Relaxed structures from a DFT study of these cases:
- BCl3 adsorbed on Si(100)-(2×1), with one Cl on each dimer atom
- the reaction BCl3 → BCl2* + Cl* (opening one of the surface's Si-Si bonds) on Si(100)-(2×1), with one Cl on each dimer atom

They can include metastable forms and reference structures, such as a clean host or a free molecule. Learned potentials proposed many of the starting structures, and made any amorphous part.

A slab (BCl11H16Si56), relaxed in r2SCAN+rVV10 with the first 32 atoms held:
84
Lattice="10.8715 0 0 0 10.8715 0 0 0 27.5" pbc="T T F"
H 0.805 0.805 6.004
H 6.24 0.804 6
H 1.913 1.913 6.004
H 7.35 1.914 6
H 3.523 3.523 6.004
H 8.958 3.522 6
H 4.63 4.63 6.004
H 10.068 4.632 6
H 0.804 6.24 6
H 6.241 6.241 6.004
H 7.348 7.348 6.004
H 1.914 7.35 6
H 3.522 8.958 6
H 8.959 8.959 6.004
H 4.632 10.068 6
H 10.066 10.066 6.004
Si 0 0 6.927
Si 5.436 0 6.927
Si 2.718 2.718 6.927
Si 8.154 2.718 6.927
Si 0 5.436 6.927
Si 5.436 5.436 6.927
Si 2.718 8.154 6.927
Si 8.154 8.154 6.927
Si 4.077 1.359 8.286
Si 9.513 1.359 8.286
Si 1.359 4.077 8.286
Si 6.795 4.077 8.286
Si 4.077 6.795 8.286
Si 9.513 6.795 8.286
Si 1.359 9.513 8.286
Si 6.795 9.513 8.286
Si 8.133 0.021 9.644
Si 5.458 2.695 9.642
Si 10.85 2.74 9.643
Si 8.176 5.414 9.642
Si 2.696 5.458 9.643
Si 0.021 8.133 9.644
Si 5.414 8.176 9.642
Si 2.74 10.85 9.642
Si 1.358 1.357 10.921
Si 4.077 4.076 10.92
Si 6.797 6.796 10.921
Si 9.512 9.513 10.926
Si 6.795 1.359 11.078
Si 9.512 4.077 11.077
Si 1.359 6.795 11.077
Si 4.077 9.514 11.077
Si 0 0 12.247
Si 2.718 2.715 12.24
Si 5.439 5.436 12.239
Si 8.153 8.153 12.248
Si 5.436 -0.001 12.476
Si 8.155 2.718 12.475
Si 10.87 5.437 12.473
Si 2.717 8.156 12.472
Si 9.579 1.295 13.729
Si 4.011 1.425 13.724
Si 1.423 4.008 13.717
Si 6.729 4.143 13.723
Si 4.146 6.731 13.716
Si 9.447 6.86 13.729
Si 6.859 9.447 13.73
Si 1.294 9.579 13.728
Si 2.216 0.504 14.94
Si 0.506 2.216 14.941
Si 4.932 3.223 14.935
Si 3.22 4.934 14.919
Si 7.649 5.938 14.941
Si 5.938 7.647 14.941
Si 10.368 8.658 14.942
Si 8.657 10.369 14.941
Cl 2.69 5.47 16.839
Cl 2.717 0.007 16.874
Cl 0.023 2.72 16.877
Cl 5.429 2.729 16.868
Cl 8.137 5.437 16.877
Cl 5.435 8.129 16.878
Cl 10.863 8.163 16.879
Cl 8.158 10.868 16.874
Cl 2.868 2.703 19.587
B 3.251 4.363 19.935
Cl 4.903 4.909 19.889
Cl 1.979 5.479 20.349

A slab (BCl11H16Si56), relaxed in r2SCAN+rVV10 with the first 32 atoms held:
84
Lattice="10.8715 0 0 0 10.8715 0 0 0 27.5" pbc="T T F"
H 0.805 0.805 6.004
H 6.24 0.804 6
H 1.913 1.913 6.004
H 7.35 1.914 6
H 3.523 3.523 6.004
H 8.958 3.522 6
H 4.63 4.63 6.004
H 10.068 4.632 6
H 0.804 6.24 6
H 6.241 6.241 6.004
H 7.348 7.348 6.004
H 1.914 7.35 6
H 3.522 8.958 6
H 8.959 8.959 6.004
H 4.632 10.068 6
H 10.066 10.066 6.004
Si 0 0 6.927
Si 5.436 0 6.927
Si 2.718 2.718 6.927
Si 8.154 2.718 6.927
Si 0 5.436 6.927
Si 5.436 5.436 6.927
Si 2.718 8.154 6.927
Si 8.154 8.154 6.927
Si 4.077 1.359 8.286
Si 9.513 1.359 8.286
Si 1.359 4.077 8.286
Si 6.795 4.077 8.286
Si 4.077 6.795 8.286
Si 9.513 6.795 8.286
Si 1.359 9.513 8.286
Si 6.795 9.513 8.286
Si 8.132 0.022 9.643
Si 5.458 2.696 9.642
Si 10.851 2.739 9.644
Si 8.177 5.414 9.643
Si 2.696 5.457 9.643
Si 0.022 8.132 9.642
Si 5.414 8.176 9.642
Si 2.739 10.851 9.644
Si 1.359 1.359 10.926
Si 4.075 4.074 10.921
Si 6.795 6.795 10.92
Si 9.515 9.514 10.921
Si 6.795 1.36 11.077
Si 9.514 4.076 11.078
Si 1.358 6.795 11.077
Si 4.076 9.514 11.077
Si 0 -0.001 12.249
Si 2.718 2.719 12.249
Si 5.436 5.433 12.239
Si 8.156 8.154 12.239
Si 5.435 0.002 12.473
Si 8.154 2.718 12.475
Si 0.001 5.435 12.475
Si 2.716 8.155 12.473
Si 9.577 1.294 13.73
Si 4.012 1.425 13.729
Si 1.425 4.013 13.73
Si 6.728 4.143 13.722
Si 4.141 6.726 13.716
Si 9.447 6.862 13.722
Si 6.863 9.449 13.716
Si 1.294 9.578 13.73
Si 2.215 0.504 14.943
Si 0.504 2.215 14.941
Si 4.934 3.223 14.94
Si 3.224 4.935 14.941
Si 7.65 5.94 14.933
Si 5.938 7.652 14.92
Si 10.366 8.655 14.941
Si 8.655 10.365 14.941
Cl 5.4 8.19 16.836
Cl 2.707 0.011 16.88
Cl 0.008 2.71 16.877
Cl 5.435 2.734 16.877
Cl 2.745 5.438 16.879
Cl 8.154 5.438 16.862
Cl 10.854 8.155 16.878
Cl 8.151 10.846 16.878
Cl 5.746 5.607 19.678
Cl 7.845 7.776 19.741
B 6.192 7.269 19.934
Cl 4.978 8.43 20.399

A slab (BCl11H16Si56), relaxed in r2SCAN+rVV10 with the first 32 atoms held:
84
Lattice="10.8715 0 0 0 10.8715 0 0 0 27.5" pbc="T T F"
H 0.805 0.805 6.004
H 6.24 0.804 6
H 1.913 1.913 6.004
H 7.35 1.914 6
H 3.523 3.523 6.004
H 8.958 3.522 6
H 4.63 4.63 6.004
H 10.068 4.632 6
H 0.804 6.24 6
H 6.241 6.241 6.004
H 7.348 7.348 6.004
H 1.914 7.35 6
H 3.522 8.958 6
H 8.959 8.959 6.004
H 4.632 10.068 6
H 10.066 10.066 6.004
Si 0 0 6.927
Si 5.436 0 6.927
Si 2.718 2.718 6.927
Si 8.154 2.718 6.927
Si 0 5.436 6.927
Si 5.436 5.436 6.927
Si 2.718 8.154 6.927
Si 8.154 8.154 6.927
Si 4.077 1.359 8.286
Si 9.513 1.359 8.286
Si 1.359 4.077 8.286
Si 6.795 4.077 8.286
Si 4.077 6.795 8.286
Si 9.513 6.795 8.286
Si 1.359 9.513 8.286
Si 6.795 9.513 8.286
Si 8.132 0.022 9.644
Si 5.458 2.696 9.642
Si 10.85 2.74 9.643
Si 8.176 5.414 9.642
Si 2.697 5.457 9.643
Si 0.022 8.132 9.642
Si 5.414 8.176 9.643
Si 2.74 10.85 9.642
Si 1.359 1.358 10.922
Si 4.078 4.076 10.922
Si 6.797 6.795 10.921
Si 9.512 9.512 10.923
Si 6.794 1.359 11.078
Si 9.511 4.077 11.077
Si 1.359 6.796 11.076
Si 4.077 9.515 11.077
Si 2.719 2.717 12.243
Si 5.44 5.434 12.242
Si 8.154 8.154 12.246
Si 0.001 10.869 12.244
Si 5.435 0.001 12.477
Si 8.152 2.718 12.475
Si 10.87 5.438 12.472
Si 2.717 8.156 12.472
Si 9.577 1.292 13.722
Si 4.011 1.426 13.729
Si 1.421 4.011 13.718
Si 6.728 4.142 13.729
Si 4.146 6.732 13.715
Si 9.447 6.861 13.727
Si 6.86 9.447 13.727
Si 1.293 9.578 13.728
Si 2.211 0.506 14.94
Si 0.5 2.217 14.933
Si 4.927 3.226 14.943
Si 3.218 4.938 14.92
Si 7.651 5.939 14.942
Si 5.939 7.649 14.94
Si 10.368 8.657 14.943
Si 8.657 10.369 14.939
Cl 2.713 5.483 16.843
Cl 2.704 0.01 16.878
Cl 8.156 0.001 16.871
Cl 5.402 2.75 16.888
Cl 10.868 2.727 16.861
Cl 8.15 5.443 16.877
Cl 5.437 8.143 16.874
Cl 10.861 8.156 16.878
Cl 2.505 2.697 19.606
Cl 0.484 4.933 19.746
B 2.119 4.359 19.938
Cl 3.361 5.453 20.474

A slab (BCl11H16Si56), relaxed in r2SCAN+rVV10 with the first 32 atoms held:
84
Lattice="10.8715 0 0 0 10.8715 0 0 0 27.5" pbc="T T F"
H 0.805 0.805 6.004
H 6.24 0.804 6
H 1.913 1.913 6.004
H 7.35 1.914 6
H 3.523 3.523 6.004
H 8.958 3.522 6
H 4.63 4.63 6.004
H 10.068 4.632 6
H 0.804 6.24 6
H 6.241 6.241 6.004
H 7.348 7.348 6.004
H 1.914 7.35 6
H 3.522 8.958 6
H 8.959 8.959 6.004
H 4.632 10.068 6
H 10.066 10.066 6.004
Si 0 0 6.927
Si 5.436 0 6.927
Si 2.718 2.718 6.927
Si 8.154 2.718 6.927
Si 0 5.436 6.927
Si 5.436 5.436 6.927
Si 2.718 8.154 6.927
Si 8.154 8.154 6.927
Si 4.077 1.359 8.286
Si 9.513 1.359 8.286
Si 1.359 4.077 8.286
Si 6.795 4.077 8.286
Si 4.077 6.795 8.286
Si 9.513 6.795 8.286
Si 1.359 9.513 8.286
Si 6.795 9.513 8.286
Si 8.132 0.022 9.643
Si 5.458 2.695 9.643
Si 10.85 2.74 9.643
Si 8.176 5.414 9.642
Si 2.697 5.457 9.643
Si 0.021 8.133 9.643
Si 5.414 8.176 9.643
Si 2.74 10.85 9.642
Si 1.358 1.357 10.921
Si 4.077 4.076 10.921
Si 6.797 6.796 10.921
Si 9.512 9.514 10.924
Si 6.795 1.359 11.079
Si 9.511 4.077 11.077
Si 1.359 6.795 11.076
Si 4.077 9.515 11.077
Si 0 0 12.247
Si 2.718 2.715 12.241
Si 5.439 5.435 12.241
Si 8.153 8.155 12.246
Si 5.436 0 12.477
Si 8.154 2.718 12.476
Si 10.87 5.437 12.471
Si 2.717 8.156 12.472
Si 9.579 1.295 13.729
Si 4.011 1.426 13.726
Si 1.421 4.008 13.716
Si 6.728 4.142 13.727
Si 4.146 6.733 13.716
Si 9.448 6.862 13.725
Si 6.859 9.446 13.73
Si 1.294 9.578 13.728
Si 2.216 0.503 14.941
Si 0.507 2.215 14.941
Si 4.927 3.226 14.94
Si 3.217 4.936 14.917
Si 7.652 5.939 14.937
Si 5.938 7.647 14.943
Si 10.368 8.658 14.942
Si 8.657 10.369 14.941
Cl 2.683 5.462 16.837
Cl 2.716 0.008 16.875
Cl 0.024 2.715 16.879
Cl 5.403 2.746 16.884
Cl 8.168 5.434 16.866
Cl 5.432 8.13 16.879
Cl 10.864 8.165 16.878
Cl 8.154 10.869 16.873
Cl 5.685 5.4 19.572
B 3.988 5.31 19.935
Cl 3.211 3.763 20.102
Cl 3.068 6.775 20.146

A slab (BCl11H16Si56), relaxed in r2SCAN+rVV10 with the first 32 atoms held:
84
Lattice="10.8715 0 0 0 10.8715 0 0 0 27.5" pbc="T T F"
H 0.805 0.805 6.004
H 6.24 0.804 6
H 1.913 1.913 6.004
H 7.35 1.914 6
H 3.523 3.523 6.004
H 8.958 3.522 6
H 4.63 4.63 6.004
H 10.068 4.632 6
H 0.804 6.24 6
H 6.241 6.241 6.004
H 7.348 7.348 6.004
H 1.914 7.35 6
H 3.522 8.958 6
H 8.959 8.959 6.004
H 4.632 10.068 6
H 10.066 10.066 6.004
Si 0 0 6.927
Si 5.436 0 6.927
Si 2.718 2.718 6.927
Si 8.154 2.718 6.927
Si 0 5.436 6.927
Si 5.436 5.436 6.927
Si 2.718 8.154 6.927
Si 8.154 8.154 6.927
Si 4.077 1.359 8.286
Si 9.513 1.359 8.286
Si 1.359 4.077 8.286
Si 6.795 4.077 8.286
Si 4.077 6.795 8.286
Si 9.513 6.795 8.286
Si 1.359 9.513 8.286
Si 6.795 9.513 8.286
Si 8.132 0.022 9.642
Si 5.458 2.696 9.642
Si 10.85 2.74 9.643
Si 8.176 5.414 9.643
Si 2.696 5.458 9.642
Si 0.022 8.132 9.643
Si 5.415 8.175 9.643
Si 2.74 10.85 9.643
Si 1.358 1.36 10.922
Si 4.077 4.078 10.92
Si 6.796 6.795 10.924
Si 9.512 9.512 10.922
Si 6.796 1.359 11.076
Si 9.513 4.077 11.079
Si 1.359 6.794 11.076
Si 4.077 9.512 11.077
Si 10.87 0 12.244
Si 2.718 2.72 12.242
Si 5.436 5.434 12.245
Si 8.156 8.154 12.246
Si 5.438 -0.001 12.472
Si 8.153 2.718 12.475
Si 0.001 5.437 12.475
Si 2.719 8.152 12.473
Si 9.576 1.293 13.726
Si 4.014 1.427 13.718
Si 1.426 4.013 13.726
Si 6.729 4.141 13.727
Si 4.143 6.728 13.724
Si 9.449 6.861 13.729
Si 6.861 9.447 13.725
Si 1.292 9.576 13.721
Si 2.214 0.506 14.921
Si 0.504 2.215 14.936
Si 4.932 3.219 14.941
Si 3.223 4.932 14.939
Si 7.651 5.939 14.938
Si 5.94 7.649 14.936
Si 10.37 8.659 14.944
Si 8.656 10.367 14.941
Cl 2.72 0.018 16.858
Cl 0.018 2.699 16.877
Cl 5.421 2.713 16.876
Cl 2.726 5.433 16.874
Cl 8.147 5.443 16.873
Cl 5.445 8.144 16.869
Cl 0.009 8.176 16.878
Cl 8.15 10.863 16.875
Cl 2.879 8.119 19.523
Cl 4.945 10.299 19.769
B 3.303 9.751 19.954
Cl 2.088 10.833 20.565

A slab (BCl11H16Si56), relaxed in r2SCAN+rVV10 with the first 32 atoms held:
84
Lattice="10.8715 0 0 0 10.8715 0 0 0 27.5" pbc="T T F"
H 0.805 0.805 6.004
H 6.24 0.804 6
H 1.913 1.913 6.004
H 7.35 1.914 6
H 3.523 3.523 6.004
H 8.958 3.522 6
H 4.63 4.63 6.004
H 10.068 4.632 6
H 0.804 6.24 6
H 6.241 6.241 6.004
H 7.348 7.348 6.004
H 1.914 7.35 6
H 3.522 8.958 6
H 8.959 8.959 6.004
H 4.632 10.068 6
H 10.066 10.066 6.004
Si 0 0 6.927
Si 5.436 0 6.927
Si 2.718 2.718 6.927
Si 8.154 2.718 6.927
Si 0 5.436 6.927
Si 5.436 5.436 6.927
Si 2.718 8.154 6.927
Si 8.154 8.154 6.927
Si 4.077 1.359 8.286
Si 9.513 1.359 8.286
Si 1.359 4.077 8.286
Si 6.795 4.077 8.286
Si 4.077 6.795 8.286
Si 9.513 6.795 8.286
Si 1.359 9.513 8.286
Si 6.795 9.513 8.286
Si 8.132 0.022 9.643
Si 5.458 2.696 9.643
Si 10.85 2.74 9.643
Si 8.176 5.414 9.642
Si 2.697 5.457 9.643
Si 0.022 8.132 9.643
Si 5.414 8.176 9.643
Si 2.74 10.85 9.642
Si 1.359 1.357 10.921
Si 4.077 4.076 10.922
Si 6.796 6.795 10.922
Si 9.513 9.513 10.923
Si 6.795 1.359 11.079
Si 9.511 4.077 11.077
Si 1.359 6.795 11.076
Si 4.077 9.515 11.077
Si 0 0 12.246
Si 2.719 2.714 12.242
Si 5.438 5.434 12.242
Si 8.154 8.154 12.245
Si 5.436 0.001 12.476
Si 8.153 2.718 12.477
Si 10.869 5.437 12.471
Si 2.717 8.156 12.472
Si 9.579 1.295 13.728
Si 4.012 1.425 13.728
Si 1.421 4.008 13.716
Si 6.728 4.142 13.729
Si 4.145 6.733 13.717
Si 9.448 6.862 13.726
Si 6.861 9.447 13.726
Si 1.294 9.578 13.727
Si 2.216 0.502 14.941
Si 0.507 2.215 14.94
Si 4.927 3.227 14.942
Si 3.217 4.936 14.918
Si 7.651 5.94 14.938
Si 5.938 7.65 14.939
Si 10.368 8.658 14.943
Si 8.657 10.369 14.94
Cl 2.676 5.45 16.839
Cl 2.714 0.002 16.875
Cl 0.017 2.714 16.877
Cl 5.402 2.751 16.887
Cl 8.161 5.44 16.87
Cl 5.428 8.142 16.871
Cl 10.868 8.165 16.878
Cl 8.152 10.869 16.872
Cl 5.612 5.524 19.573
B 3.93 5.767 19.936
Cl 3.253 7.372 19.895
Cl 2.923 4.41 20.354
